Relaxed structures from a DFT study of the reaction C2F3O2* + H* → CF3COOH at a full inhibitor layer of CF3COOH (bound by CF3COOH + OH* → C2O2F3* + H2O; 3.6 per nm²) on amorphous Al2O3 with 7.2 OH per nm²

They can include metastable forms and reference structures, such as a clean host or a free molecule. Learned potentials proposed many of the starting structures, and made any amorphous part.

A slab (Al36C6F9H9O63), relaxed in r2SCAN+rVV10 with the first 52 atoms held:
123
Lattice="10.3634 0 0 -0.0736 10.699 0 0 0 30" pbc="T T F"
H 0.559 4.656 6
H 9.607 0.713 6.199
H 5.632 10.403 6.731
O 0.467 5.129 6.829
O 9.748 10.666 6.761
H 9.216 6.821 7.071
O 5.081 10.394 7.52
H 5.85 3.325 7.611
H 1.074 0.032 7.696
O 8.667 6.339 7.703
O 9.895 2.857 7.856
O 7.309 9.059 7.923
O 7.394 1.112 8.008
O 5.21 2.731 8.013
O 2.407 3.369 8.13
Al 9.449 4.684 8.081
Al 1.776 5.05 8.104
O 2.843 6.349 8.106
Al 8.641 10.293 8.097
O 1.708 0.529 8.281
Al 1.059 2.227 8.485
Al 5.694 1.061 8.626
O 7.882 4.029 8.639
O 9.609 8.793 8.656
Al 8.473 2.212 8.85
Al 5.698 9.097 8.78
Al 8.071 7.672 8.858
O 3.776 9.044 9.201
Al 3.864 3.176 9.336
O 0.419 4.942 9.326
O 9.387 0.712 9.424
Al 3.141 7.388 9.432
O 4.031 1.361 9.509
O 6.329 7.542 9.528
Al 2.936 10.63 9.5
O 5.972 10.427 9.972
Al 6.879 4.149 10.114
O 0.801 2.328 10.245
O 5.134 4.168 10.174
Al 10.305 8.272 10.16
O 1.593 7.613 10.329
O 9.011 7.104 10.36
O 7.605 2.534 10.503
O 2.728 4.054 10.619
Al 0.226 0.58 10.739
O 4.096 6.629 10.674
Al 0.954 4.024 10.781
O 1.936 10.629 10.955
O 7.274 5.504 11.122
Al 5.875 6.843 11.183
O 9.971 9.604 11.252
Al 4.009 4.947 11.604
Al 8.876 5.929 11.683
Al 5.946 10.16 11.686
O 10.086 4.589 11.948
Al 1.975 7.264 12.043
Al 8.112 1.773 12.083
O 6.347 8.412 12.17
O 9.861 1.331 12.277
O 7.292 0.305 12.423
O 2.488 5.663 12.58
O 5.227 5.963 12.618
O 4.459 10.569 12.637
O 0.315 7.509 12.736
Al 2.567 10.43 12.653
O 4.504 3.581 12.826
O 2.775 8.55 12.913
Al 10.069 9.212 12.903
O 2.334 1.455 13.234
O 7.575 3.03 13.178
O 8.668 5.985 13.481
O 0.913 10.219 13.57
Al 3.524 2.529 13.813
Al 6.007 3.28 13.819
Al 9.776 4.417 13.79
Al 7.079 8.544 13.801
Al 0.495 1.228 13.865
O 8.835 8.692 14.028
O 0.255 2.948 14.347
Al 2.31 5.419 14.315
Al 5.185 6.162 14.315
Al 5.023 0.037 14.399
Al 10.017 7.103 14.469
O 5.034 1.839 14.551
O 0.612 5.575 14.554
Al 2.859 8.368 14.689
H 1.629 3.38 14.785
O 2.607 3.732 14.801
O 6.549 7.163 14.767
O 6.531 9.958 14.762
O 6.078 4.72 14.905
O 3.532 6.629 14.886
Al 7.683 5.663 15.048
O 9.148 1.046 15.079
O 3.744 9.744 15.145
O 8.724 4.235 15.286
O 1.152 8.047 15.294
O 1.417 0.999 15.705
Al 7.896 10.628 15.662
Al 9.374 2.687 15.793
O 8.913 6.756 15.921
H 0.999 8.229 16.23
H 8.589 7.567 16.342
C 1.268 1.641 16.755
O 8.587 9.379 16.792
O 6.925 0.811 16.894
O 0.392 2.518 17.009
O 8.135 2.662 17.226
F 3.534 1.505 17.346
C 7.235 1.863 17.516
C 2.303 1.323 17.852
C 9.182 9.773 17.888
F 0.449 8.064 18.09
F 2.192 0.036 18.219
O 9.426 0.211 18.253
F 5.533 3.216 18.397
C 6.379 2.234 18.747
C 9.725 8.592 18.726
F 8.824 7.615 18.849
F 2.171 2.086 18.929
F 5.678 1.198 19.192
F 7.157 2.682 19.73
F 10.113 8.978 19.926
